Relaxed structures from a DFT study of these cases:
- a 2-atom Ir cluster on bare α-Al2O3(0001)
- a single Ir adatom on bare α-Al2O3(0001)
- a 3-atom Ir cluster on bare α-Al2O3(0001)
- a 4-atom Ir cluster on bare α-Al2O3(0001)
- a 5-atom Ir cluster on bare α-Al2O3(0001)
- a 6-atom Ir cluster on bare α-Al2O3(0001)

They can include metastable forms and reference structures, such as a clean host or a free molecule. Learned potentials proposed many of the starting structures, and made any amorphous part.

A slab (Al56Ir5O84, net moment 1 μB), relaxed in r2SCAN+rVV10 with the first 35 atoms held:
145
Lattice="12.5758 0 0 -6.2879 10.891 0 0 0 25.3" pbc="T T F"
Al 0.001 0 2
Al 8.085 1.556 2
Al 3.594 3.112 2
Al -0.897 4.668 2
Al 7.187 6.224 2
Al 2.696 7.78 2
Al -1.796 9.336 2
O 11.002 0.59 2.137
O 1.299 1.069 2.137
O 3.871 1.453 2.137
O 6.511 2.146 2.137
O 9.383 2.625 2.137
O -0.621 3.009 2.137
O 2.019 3.702 2.137
O 4.892 4.181 2.137
O 7.464 4.565 2.137
O -2.472 5.258 2.137
O 0.401 5.737 2.137
O 2.972 6.121 2.137
O 5.612 6.814 2.137
O -4.091 7.293 2.137
O -1.519 7.677 2.137
O 1.121 8.369 2.137
O 3.994 8.848 2.137
O 6.565 9.233 2.137
O -3.37 9.925 2.137
O -0.498 10.404 2.137
O 2.074 10.789 2.137
Al 5.39 1.038 3.002
Al 0.899 2.593 3.002
Al 8.984 4.149 3.002
Al 4.492 5.705 3.002
Al 0.001 7.261 3.002
Al -4.49 8.817 3.002
Al 3.594 10.373 3.002
Al 2.693 0.521 3.282
Al 10.781 2.073 3.283
Al 6.286 3.631 3.287
Al 1.799 5.186 3.286
Al -2.696 6.741 3.276
Al 5.393 8.299 3.286
Al 0.902 9.855 3.277
O 4.275 0.075 4.263
O 6.794 0.566 4.281
O 9.595 0.935 4.278
O -0.216 1.617 4.283
O 2.299 2.12 4.283
O 5.102 2.495 4.293
O 7.867 3.177 4.286
O 10.383 3.667 4.279
O 0.614 4.041 4.278
O 3.38 4.73 4.294
O 5.893 5.225 4.293
O 8.691 5.593 4.279
O -1.11 6.28 4.275
O 1.408 6.779 4.283
O 4.207 7.157 4.295
O 6.965 7.841 4.278
O -3.095 8.337 4.264
O -0.277 8.713 4.261
O 2.489 9.398 4.28
O 4.991 9.898 4.28
O -4.781 10.27 4.28
Al -1.797 9.344 5.108
Al -0.001 0 5.181
Al 8.087 1.56 5.166
Al 3.586 3.112 5.193
Al -0.892 4.658 5.159
Al 7.181 6.225 5.174
Al 2.705 7.78 5.184
Al 5.383 1.062 5.608
Al 0.902 2.593 5.59
Al 8.973 4.138 5.587
Al 4.488 5.701 5.605
Al 0.021 7.241 5.59
Al -4.51 8.829 5.607
Al 3.613 10.369 5.577
O -2.297 5.144 6.449
O 8.295 7.169 6.422
O -1.508 7.9 6.399
O 1.321 8.262 6.433
O -3.176 9.826 6.434
O -0.687 10.303 6.425
O 8.378 0.105 6.461
O 11.168 0.475 6.487
O 1.11 0.975 6.478
O 3.865 1.659 6.482
O 6.704 2.036 6.489
O 9.199 2.524 6.478
O -0.615 3.213 6.476
O 2.186 3.587 6.501
O 4.714 4.082 6.508
O 7.498 4.776 6.53
O 0.206 5.623 6.471
O 2.975 6.33 6.506
O 5.784 6.699 6.498
O 3.795 8.774 6.524
O 6.549 9.45 6.454
Al -2.683 6.76 7.261
Al 0.902 9.849 7.292
Al 2.668 0.503 7.459
Al 10.785 2.067 7.471
Al 6.289 3.623 7.514
Al 1.778 5.2 7.514
Al 5.414 8.304 7.51
Al -1.811 9.334 7.647
Al 8.081 1.571 7.748
Al -0.889 4.668 7.737
Al 3.605 3.088 7.783
Al 7.193 6.267 7.774
Al 2.654 7.764 7.79
Al -6.261 10.86 7.773
O -2.971 8.198 8.466
O -0.236 8.856 8.466
O 6.923 0.425 8.582
O 9.588 1.135 8.619
O -0.395 1.514 8.617
O 2.473 1.982 8.643
O -2.021 3.573 8.607
O 0.606 4.248 8.644
O 3.197 4.634 8.64
O 6.085 5.131 8.649
O -1.292 6.239 8.56
O 1.498 6.693 8.646
O 4.197 7.368 8.644
O 6.841 7.792 8.613
O 5.17 9.782 8.649
O -4.739 10.42 8.591
O -2.184 10.847 8.607
O 5.126 2.652 8.651
O 7.697 3.076 8.664
O 8.761 5.832 8.665
O 2.24 9.331 8.655
Al 3.596 10.368 8.743
Al 0.899 2.586 8.782
Al 4.497 5.708 8.787
Al 8.992 4.141 8.878
Al 5.372 1.045 9.196
Al -0.011 7.263 9.298
Al -4.485 8.834 9.27
Ir -2.552 6.916 10.184
Ir 0.256 9.891 10.207
Ir -2.085 10.112 10.758
Ir -0.923 8.104 11.543
Ir -3.712 8.545 11.612

A slab (Al56Ir5O84, net moment 5 μB), relaxed in r2SCAN+rVV10 with the first 35 atoms held:
145
Lattice="12.5758 0 0 -6.2879 10.891 0 0 0 25.3" pbc="T T F"
Al 0.001 0 2
Al 8.085 1.556 2
Al 3.594 3.112 2
Al -0.897 4.668 2
Al 7.187 6.224 2
Al 2.696 7.78 2
Al -1.796 9.336 2
O 11.002 0.59 2.137
O 1.299 1.069 2.137
O 3.871 1.453 2.137
O 6.511 2.146 2.137
O 9.383 2.625 2.137
O -0.621 3.009 2.137
O 2.019 3.702 2.137
O 4.892 4.181 2.137
O 7.464 4.565 2.137
O -2.472 5.258 2.137
O 0.401 5.737 2.137
O 2.972 6.121 2.137
O 5.612 6.814 2.137
O -4.091 7.293 2.137
O -1.519 7.677 2.137
O 1.121 8.369 2.137
O 3.994 8.848 2.137
O 6.565 9.233 2.137
O -3.37 9.925 2.137
O -0.498 10.404 2.137
O 2.074 10.789 2.137
Al 5.39 1.038 3.002
Al 0.899 2.593 3.002
Al 8.984 4.149 3.002
Al 4.492 5.705 3.002
Al 0.001 7.261 3.002
Al -4.49 8.817 3.002
Al 3.594 10.373 3.002
Al 2.69 0.52 3.281
Al 10.779 2.073 3.284
Al 6.295 3.634 3.286
Al 1.796 5.192 3.28
Al -2.696 6.736 3.274
Al 5.39 8.299 3.285
Al 0.906 9.849 3.278
O 4.284 0.067 4.281
O 6.791 0.567 4.291
O 9.598 0.927 4.274
O -0.2 1.615 4.279
O 2.332 2.113 4.309
O 5.088 2.484 4.306
O 7.854 3.158 4.297
O 10.384 3.66 4.271
O 0.626 4.038 4.279
O 3.373 4.745 4.279
O 5.883 5.223 4.279
O 8.689 5.587 4.267
O -1.103 6.285 4.267
O 1.404 6.79 4.286
O 4.202 7.159 4.286
O 6.964 7.841 4.27
O -3.095 8.339 4.262
O -0.283 8.73 4.274
O 2.482 9.399 4.276
O 4.992 9.898 4.275
O -4.774 10.271 4.281
Al -1.811 9.324 5.123
Al 8.113 1.538 5.202
Al 3.594 3.171 5.185
Al -0.893 4.657 5.156
Al 7.179 6.215 5.162
Al 2.701 7.793 5.187
Al 6.283 10.887 5.18
Al 5.406 1.034 5.52
Al 0.907 2.582 5.594
Al 8.964 4.125 5.613
Al 4.489 5.721 5.601
Al 0.034 7.252 5.602
Al -4.517 8.825 5.602
Al 3.603 10.37 5.59
O -2.28 5.145 6.409
O 8.289 7.169 6.399
O -1.511 7.893 6.399
O 8.384 0.099 6.48
O 11.176 0.482 6.481
O 1.13 0.967 6.48
O 6.634 2.01 6.547
O 9.179 2.5 6.462
O -0.606 3.209 6.465
O 2.22 3.556 6.496
O 4.696 4.086 6.482
O 7.466 4.787 6.485
O 0.206 5.626 6.474
O 2.968 6.33 6.487
O 5.783 6.707 6.48
O 1.299 8.279 6.473
O 3.807 8.758 6.49
O 6.552 9.452 6.45
O -3.173 9.81 6.458
O -0.682 10.346 6.526
O 3.996 1.539 6.654
Al -2.708 6.718 7.235
Al 2.65 0.468 7.517
Al 10.767 2.087 7.483
Al 1.773 5.211 7.504
Al 5.409 8.302 7.491
Al 0.927 9.858 7.495
Al 6.327 3.671 7.558
Al -0.914 4.657 7.738
Al -1.807 9.265 7.662
Al 8.1 1.591 7.822
Al 3.602 3.134 7.817
Al 7.199 6.252 7.752
Al 2.671 7.774 7.772
Al 6.293 10.873 7.761
Al 5.369 1.067 8.192
O -3.011 8.15 8.455
O 6.932 0.448 8.59
O -0.394 1.519 8.619
O 2.475 1.984 8.643
O 5.134 2.714 8.633
O 7.752 3.139 8.644
O -2.056 3.579 8.557
O 0.606 4.251 8.627
O 3.185 4.662 8.649
O 8.767 5.786 8.579
O -1.302 6.25 8.575
O 1.526 6.688 8.617
O 4.207 7.373 8.632
O 6.828 7.778 8.59
O -0.314 8.879 8.621
O 5.171 9.78 8.636
O -4.761 10.424 8.594
O 9.615 1.135 8.651
O 6.083 5.16 8.652
O 2.284 9.3 8.652
O -2.125 10.757 8.731
Al 0.897 2.59 8.784
Al 4.496 5.722 8.806
Al 3.594 10.364 8.77
Al -4.523 8.829 9.219
Al 9.035 4.125 9.274
Al 0.044 7.262 9.268
Ir -2.682 6.761 10.159
Ir -1.621 9.534 10.509
Ir -0.812 7.581 11.529
Ir -3.6 8.671 11.459
Ir 9.602 4.976 11.566

A slab (Al56Ir5O84, net moment 3 μB), relaxed in r2SCAN+rVV10 with the first 35 atoms held:
145
Lattice="12.5758 0 0 -6.2879 10.891 0 0 0 25.3" pbc="T T F"
Al 0.001 0 2
Al 8.085 1.556 2
Al 3.594 3.112 2
Al -0.897 4.668 2
Al 7.187 6.224 2
Al 2.696 7.78 2
Al -1.796 9.336 2
O 11.002 0.59 2.137
O 1.299 1.069 2.137
O 3.871 1.453 2.137
O 6.511 2.146 2.137
O 9.383 2.625 2.137
O -0.621 3.009 2.137
O 2.019 3.702 2.137
O 4.892 4.181 2.137
O 7.464 4.565 2.137
O -2.472 5.258 2.137
O 0.401 5.737 2.137
O 2.972 6.121 2.137
O 5.612 6.814 2.137
O -4.091 7.293 2.137
O -1.519 7.677 2.137
O 1.121 8.369 2.137
O 3.994 8.848 2.137
O 6.565 9.233 2.137
O -3.37 9.925 2.137
O -0.498 10.404 2.137
O 2.074 10.789 2.137
Al 5.39 1.038 3.002
Al 0.899 2.593 3.002
Al 8.984 4.149 3.002
Al 4.492 5.705 3.002
Al 0.001 7.261 3.002
Al -4.49 8.817 3.002
Al 3.594 10.373 3.002
Al 2.695 0.517 3.281
Al 10.778 2.072 3.287
Al 6.292 3.632 3.285
Al 1.797 5.185 3.272
Al -2.694 6.744 3.285
Al 5.394 8.299 3.279
Al 0.897 9.856 3.279
O 4.276 0.063 4.28
O 6.791 0.564 4.284
O 9.593 0.937 4.291
O -0.214 1.622 4.285
O 2.301 2.112 4.275
O 5.109 2.486 4.277
O 7.871 3.173 4.297
O 10.383 3.667 4.296
O 0.607 4.037 4.279
O 3.382 4.725 4.271
O 5.9 5.228 4.29
O 8.696 5.598 4.295
O -1.12 6.285 4.279
O 1.397 6.783 4.263
O 4.215 7.156 4.256
O 6.975 7.843 4.282
O -3.096 8.342 4.276
O -0.29 8.714 4.28
O 2.48 9.407 4.264
O 4.996 9.9 4.281
O -4.78 10.27 4.279
Al 2.704 7.789 5.1
Al 8.083 1.551 5.193
Al 3.602 3.106 5.153
Al -0.904 4.666 5.172
Al 7.193 6.234 5.194
Al -1.806 9.334 5.175
Al -6.287 10.889 5.176
Al 5.395 1.038 5.581
Al 0.887 2.576 5.58
Al 8.975 4.148 5.601
Al 4.524 5.699 5.596
Al -0.02 7.275 5.598
Al -4.49 8.814 5.584
Al 3.603 10.382 5.612
O 2.193 3.584 6.441
O 0.204 5.616 6.426
O 2.977 6.335 6.391
O 1.317 8.262 6.437
O 3.814 8.732 6.437
O 8.368 0.096 6.485
O 11.195 0.497 6.471
O 1.12 0.975 6.48
O 3.881 1.657 6.473
O 6.677 2.024 6.507
O 9.204 2.526 6.511
O -0.583 3.224 6.529
O 4.695 4.07 6.468
O 7.461 4.773 6.505
O -2.299 5.144 6.5
O 5.787 6.718 6.475
O 8.295 7.207 6.499
O -1.532 7.891 6.456
O 6.578 9.442 6.476
O -3.201 9.812 6.478
O -0.681 10.311 6.468
Al 1.802 5.194 7.238
Al 0.884 9.841 7.44
Al 2.701 0.51 7.47
Al 10.785 2.062 7.511
Al 6.27 3.652 7.514
Al -2.68 6.751 7.505
Al 5.382 8.316 7.462
Al 2.695 7.747 7.613
Al 3.608 3.113 7.727
Al 12.568 0.006 7.752
Al 8.103 1.532 7.789
Al -0.898 4.705 7.774
Al 7.143 6.223 7.788
Al -1.776 9.311 7.758
O 3.192 4.704 8.524
O 1.51 6.61 8.481
O -0.234 8.868 8.549
O 6.977 0.413 8.64
O 2.486 2.023 8.608
O 5.099 2.699 8.64
O 7.683 3.076 8.644
O -2.001 3.57 8.649
O 5.98 5.148 8.641
O 8.693 5.81 8.637
O -1.248 6.226 8.632
O 4.157 7.375 8.624
O 6.76 7.761 8.639
O -2.913 8.233 8.641
O 2.367 9.27 8.596
O 5.15 9.797 8.589
O -4.768 10.483 8.621
O -2.181 10.852 8.611
Al 5.404 1.035 8.734
O 9.616 1.094 8.662
O -0.391 1.523 8.659
O 0.675 4.263 8.667
Al -4.497 8.818 8.739
Al 8.986 4.151 8.767
Al 0.913 2.569 8.859
Al 3.64 10.37 9.149
Al 0.005 7.28 9.218
Al 4.476 5.744 9.269
Ir 1.961 5.2 10.178
Ir 2.826 8.248 10.402
Ir 0.71 8.202 11.429
Ir 3.613 6.375 11.609
Ir 1.266 6.094 12.303

A slab (Al56Ir5O84, net moment 3 μB), relaxed in r2SCAN+rVV10 with the first 35 atoms held:
145
Lattice="12.5758 0 0 -6.2879 10.891 0 0 0 25.3" pbc="T T F"
Al 0.001 0 2
Al 8.085 1.556 2
Al 3.594 3.112 2
Al -0.897 4.668 2
Al 7.187 6.224 2
Al 2.696 7.78 2
Al -1.796 9.336 2
O 11.002 0.59 2.137
O 1.299 1.069 2.137
O 3.871 1.453 2.137
O 6.511 2.146 2.137
O 9.383 2.625 2.137
O -0.621 3.009 2.137
O 2.019 3.702 2.137
O 4.892 4.181 2.137
O 7.464 4.565 2.137
O -2.472 5.258 2.137
O 0.401 5.737 2.137
O 2.972 6.121 2.137
O 5.612 6.814 2.137
O -4.091 7.293 2.137
O -1.519 7.677 2.137
O 1.121 8.369 2.137
O 3.994 8.848 2.137
O 6.565 9.233 2.137
O -3.37 9.925 2.137
O -0.498 10.404 2.137
O 2.074 10.789 2.137
Al 5.39 1.038 3.002
Al 0.899 2.593 3.002
Al 8.984 4.149 3.002
Al 4.492 5.705 3.002
Al 0.001 7.261 3.002
Al -4.49 8.817 3.002
Al 3.594 10.373 3.002
Al 2.695 0.515 3.28
Al 10.782 2.073 3.289
Al 6.291 3.63 3.276
Al 1.795 5.186 3.277
Al -2.693 6.744 3.285
Al 5.391 8.301 3.285
Al 0.896 9.856 3.286
O 4.279 0.056 4.272
O 6.796 0.558 4.283
O 9.594 0.941 4.303
O -0.223 1.619 4.291
O 2.292 2.109 4.257
O 5.113 2.489 4.257
O 7.88 3.175 4.288
O 10.382 3.666 4.295
O 0.602 4.047 4.282
O 3.379 4.739 4.257
O 5.9 5.233 4.277
O 8.701 5.6 4.285
O -1.113 6.281 4.286
O 1.398 6.79 4.283
O 4.209 7.166 4.281
O 6.973 7.844 4.278
O -3.087 8.334 4.281
O -0.287 8.705 4.281
O 2.474 9.404 4.293
O 4.99 9.903 4.293
O -4.781 10.261 4.276
Al 3.593 3.104 5.106
Al 8.082 1.557 5.188
Al -0.902 4.662 5.18
Al 7.191 6.233 5.165
Al 2.696 7.79 5.173
Al -1.797 9.334 5.177
Al -6.281 10.886 5.19
Al 5.393 1.014 5.603
Al 0.886 2.573 5.609
Al 8.997 4.147 5.591
Al 4.501 5.726 5.588
Al -0.007 7.272 5.575
Al -4.494 8.816 5.588
Al 3.595 10.386 5.606
O 3.878 1.67 6.41
O 6.707 2.046 6.444
O 2.206 3.605 6.394
O 4.701 4.077 6.404
O 2.968 6.353 6.428
O 8.368 0.114 6.508
O 11.169 0.496 6.522
O 1.109 0.946 6.452
O -0.608 3.234 6.509
O 7.472 4.766 6.474
O -2.291 5.141 6.491
O 0.221 5.643 6.483
O 5.805 6.697 6.473
O 8.302 7.189 6.478
O -1.503 7.868 6.49
O 1.276 8.232 6.53
O 3.802 8.76 6.487
O 6.573 9.432 6.49
O -3.196 9.803 6.465
O -0.679 10.278 6.451
O 9.177 2.568 6.566
Al 6.258 3.629 7.294
Al 1.821 5.181 7.287
Al 2.711 0.516 7.446
Al 10.803 2.081 7.546
Al -2.691 6.737 7.479
Al 5.39 8.295 7.491
Al 0.868 9.881 7.514
Al 3.59 3.083 7.642
Al 7.176 6.23 7.749
Al 0.017 0.036 7.787
Al 8.033 1.547 7.801
Al -0.883 4.642 7.78
Al 2.713 7.774 7.767
Al -1.795 9.358 7.76
O 2.471 2.011 8.489
O 5.143 2.663 8.506
O 3.243 4.687 8.456
O 6.879 0.476 8.625
O 0.694 4.208 8.641
O 6.005 5.099 8.589
O 8.691 5.79 8.616
O -1.276 6.173 8.629
O 4.224 7.338 8.6
O 6.789 7.738 8.641
O -2.916 8.222 8.615
O -0.285 8.922 8.645
O 2.29 9.298 8.639
O 5.169 9.798 8.634
O -4.754 10.479 8.633
O -2.186 10.886 8.569
O 9.579 1.153 8.669
O -0.332 1.57 8.678
O 7.6 3.11 8.729
O -2.012 3.568 8.679
O 1.592 6.605 8.662
Al 0.009 7.265 8.705
Al 8.978 4.14 8.803
Al -4.488 8.818 8.778
Al 3.587 10.378 8.78
Al 5.325 0.999 9.248
Al 1.008 2.53 9.219
Al 4.469 5.761 9.229
Ir 2.086 4.676 10.23
Ir 5.876 3.69 10.264
Ir 2.956 2.764 11.392
Ir 4.241 4.889 11.535
Ir 5.111 1.801 11.571

A slab (Al56Ir5O84, net moment 5 μB), relaxed in r2SCAN+rVV10 with the first 35 atoms held:
145
Lattice="12.5758 0 0 -6.2879 10.891 0 0 0 25.3" pbc="T T F"
Al 0.001 0 2
Al 8.085 1.556 2
Al 3.594 3.112 2
Al -0.897 4.668 2
Al 7.187 6.224 2
Al 2.696 7.78 2
Al -1.796 9.336 2
O 11.002 0.59 2.137
O 1.299 1.069 2.137
O 3.871 1.453 2.137
O 6.511 2.146 2.137
O 9.383 2.625 2.137
O -0.621 3.009 2.137
O 2.019 3.702 2.137
O 4.892 4.181 2.137
O 7.464 4.565 2.137
O -2.472 5.258 2.137
O 0.401 5.737 2.137
O 2.972 6.121 2.137
O 5.612 6.814 2.137
O -4.091 7.293 2.137
O -1.519 7.677 2.137
O 1.121 8.369 2.137
O 3.994 8.848 2.137
O 6.565 9.233 2.137
O -3.37 9.925 2.137
O -0.498 10.404 2.137
O 2.074 10.789 2.137
Al 5.39 1.038 3.002
Al 0.899 2.593 3.002
Al 8.984 4.149 3.002
Al 4.492 5.705 3.002
Al 0.001 7.261 3.002
Al -4.49 8.817 3.002
Al 3.594 10.373 3.002
Al 2.69 0.52 3.284
Al 10.78 2.072 3.285
Al 6.294 3.634 3.29
Al 1.796 5.192 3.285
Al -2.696 6.737 3.275
Al 5.39 8.3 3.289
Al 0.905 9.849 3.282
O 4.288 0.07 4.279
O 6.794 0.569 4.295
O 9.599 0.928 4.278
O -0.2 1.613 4.28
O 2.333 2.113 4.31
O 5.093 2.487 4.308
O 7.855 3.158 4.301
O 10.383 3.656 4.268
O 0.626 4.036 4.277
O 3.372 4.744 4.285
O 5.883 5.224 4.282
O 8.687 5.587 4.266
O -1.105 6.285 4.264
O 1.405 6.792 4.289
O 4.2 7.16 4.293
O 6.961 7.842 4.271
O -3.096 8.338 4.262
O -0.281 8.731 4.273
O 2.48 9.399 4.281
O 4.991 9.896 4.278
O -4.777 10.271 4.28
Al -0.895 4.657 5.144
Al -1.809 9.327 5.123
Al 8.116 1.537 5.205
Al 3.597 3.167 5.191
Al 7.177 6.217 5.159
Al 2.698 7.795 5.198
Al 6.283 10.886 5.181
Al 5.409 1.035 5.526
Al 0.912 2.581 5.593
Al 8.962 4.127 5.609
Al 4.482 5.725 5.608
Al 0.032 7.251 5.604
Al -4.514 8.827 5.605
Al 3.601 10.366 5.595
O -2.286 5.139 6.4
O 8.283 7.165 6.396
O -1.506 7.899 6.394
O -3.169 9.826 6.435
O 8.384 0.101 6.486
O 11.179 0.477 6.482
O 1.132 0.967 6.483
O 9.181 2.503 6.471
O -0.607 3.2 6.459
O 2.219 3.558 6.501
O 4.696 4.094 6.49
O 7.461 4.785 6.489
O 0.211 5.616 6.457
O 2.958 6.333 6.502
O 5.776 6.711 6.49
O 1.289 8.28 6.487
O 3.8 8.758 6.503
O 6.552 9.447 6.457
O -0.674 10.344 6.528
O 3.995 1.556 6.642
O 6.638 2.017 6.561
Al -2.704 6.736 7.24
Al 2.66 0.469 7.511
Al 10.778 2.065 7.476
Al 1.765 5.216 7.514
Al 5.401 8.302 7.505
Al 0.919 9.858 7.504
Al 6.324 3.679 7.558
Al -0.904 4.643 7.705
Al 7.189 6.264 7.748
Al -1.822 9.267 7.663
Al 8.105 1.589 7.828
Al 3.6 3.14 7.819
Al 2.645 7.769 7.796
Al 6.303 10.86 7.768
Al 5.376 1.078 8.209
O -3.015 8.164 8.428
O -1.321 6.221 8.508
O 6.936 0.451 8.598
O -0.386 1.507 8.62
O 2.48 1.984 8.646
O 5.137 2.726 8.637
O -2.023 3.554 8.567
O 0.602 4.244 8.62
O 8.761 5.779 8.553
O 1.478 6.693 8.639
O 4.192 7.372 8.645
O 6.83 7.775 8.616
O 5.168 9.778 8.643
O -4.747 10.412 8.591
O 9.62 1.13 8.651
O 7.766 3.145 8.674
O 3.181 4.668 8.656
O 6.084 5.165 8.657
O -0.345 8.873 8.672
O 2.273 9.302 8.664
O -2.123 10.776 8.701
Al 0.9 2.585 8.779
Al 4.496 5.723 8.82
Al 3.59 10.358 8.778
Al 9.071 4.159 9.174
Al -4.477 8.802 9.206
Al -0.039 7.219 9.296
Ir -2.624 6.444 10.171
Ir -1.58 9.531 10.482
Ir -3.705 9.477 11.475
Ir -0.964 7.546 11.636
Ir -3.376 7.291 12.26

A slab (Al56Ir5O84, net moment 5 μB), relaxed in r2SCAN+rVV10 with the first 35 atoms held:
145
Lattice="12.5758 0 0 -6.2879 10.891 0 0 0 25.3" pbc="T T F"
Al 0.001 0 2
Al 8.085 1.556 2
Al 3.594 3.112 2
Al -0.897 4.668 2
Al 7.187 6.224 2
Al 2.696 7.78 2
Al -1.796 9.336 2
O 11.002 0.59 2.137
O 1.299 1.069 2.137
O 3.871 1.453 2.137
O 6.511 2.146 2.137
O 9.383 2.625 2.137
O -0.621 3.009 2.137
O 2.019 3.702 2.137
O 4.892 4.181 2.137
O 7.464 4.565 2.137
O -2.472 5.258 2.137
O 0.401 5.737 2.137
O 2.972 6.121 2.137
O 5.612 6.814 2.137
O -4.091 7.293 2.137
O -1.519 7.677 2.137
O 1.121 8.369 2.137
O 3.994 8.848 2.137
O 6.565 9.233 2.137
O -3.37 9.925 2.137
O -0.498 10.404 2.137
O 2.074 10.789 2.137
Al 5.39 1.038 3.002
Al 0.899 2.593 3.002
Al 8.984 4.149 3.002
Al 4.492 5.705 3.002
Al 0.001 7.261 3.002
Al -4.49 8.817 3.002
Al 3.594 10.373 3.002
Al 2.694 0.521 3.287
Al 10.78 2.074 3.285
Al 6.288 3.628 3.28
Al 1.8 5.188 3.29
Al -2.691 6.743 3.272
Al 5.387 8.301 3.282
Al 0.901 9.853 3.283
O 4.276 0.068 4.28
O 6.792 0.559 4.28
O 9.597 0.928 4.277
O -0.21 1.618 4.294
O 2.304 2.118 4.299
O 5.101 2.49 4.286
O 7.871 3.169 4.278
O 10.391 3.665 4.273
O 0.62 4.042 4.29
O 3.375 4.729 4.297
O 5.881 5.226 4.263
O 8.698 5.598 4.263
O -1.104 6.286 4.273
O 1.401 6.782 4.286
O 4.198 7.157 4.29
O 6.964 7.851 4.258
O -3.09 8.347 4.269
O -0.282 8.716 4.276
O 2.482 9.398 4.279
O 4.994 9.898 4.283
O -4.78 10.275 4.293
Al 7.172 6.225 5.098
Al 12.565 0.001 5.193
Al 8.092 1.547 5.173
Al 3.601 3.114 5.197
Al -0.888 4.665 5.158
Al 2.691 7.786 5.184
Al -1.793 9.339 5.152
Al 5.389 1.038 5.581
Al 0.911 2.588 5.601
Al 8.981 4.124 5.593
Al 4.472 5.714 5.618
Al 0.024 7.258 5.601
Al -4.5 8.849 5.595
Al 3.597 10.373 5.584
O 7.441 4.782 6.417
O -2.262 5.144 6.406
O 8.296 7.199 6.391
O -1.518 7.888 6.433
O 8.38 0.102 6.483
O 11.173 0.467 6.502
O 1.124 0.965 6.506
O 3.897 1.66 6.509
O 6.683 2.03 6.469
O 9.206 2.509 6.454
O -0.602 3.206 6.498
O 2.196 3.597 6.522
O 4.718 4.094 6.495
O 0.203 5.642 6.506
O 2.952 6.337 6.493
O 5.8 6.717 6.451
O 1.305 8.267 6.471
O 3.808 8.76 6.488
O 6.564 9.431 6.48
O -3.177 9.803 6.481
O -0.678 10.31 6.471
Al -2.707 6.728 7.226
Al 6.31 3.622 7.437
Al 2.697 0.496 7.51
Al 10.77 2.084 7.501
Al 1.792 5.215 7.528
Al 5.377 8.285 7.464
Al 0.907 9.853 7.472
Al 7.222 6.23 7.61
Al -0.91 4.647 7.743
Al -1.784 9.34 7.724
Al 8.099 1.581 7.757
Al 3.604 3.15 7.794
Al 2.673 7.768 7.774
Al -6.261 10.858 7.785
O 8.783 5.763 8.417
O 6.968 0.465 8.611
O 9.606 1.145 8.639
O -0.391 1.512 8.637
O 2.484 2.007 8.648
O 5.138 2.727 8.642
O 7.706 3.134 8.556
O -2.059 3.596 8.617
O 6.086 5.196 8.633
O -1.299 6.248 8.605
O 4.212 7.349 8.607
O 6.83 7.693 8.638
O -2.932 8.18 8.582
O -0.279 8.917 8.591
O 2.295 9.306 8.632
O 5.183 9.753 8.644
O -4.745 10.395 8.636
O -2.184 10.842 8.636
Al 5.389 1.052 8.725
O 0.605 4.264 8.653
O 3.231 4.683 8.676
O 1.526 6.702 8.685
Al 3.606 10.37 8.721
Al 0.9 2.597 8.754
Al 4.496 5.75 9.128
Al -0.007 7.325 9.11
Al 8.968 4.161 9.154
Al -4.489 8.802 9.244
Ir -2.479 6.877 10.194
Ir 6.83 6.217 10.41
Ir 7.957 4.43 11.425
Ir -4.391 7.838 11.554
Ir -2.914 5.867 12.222
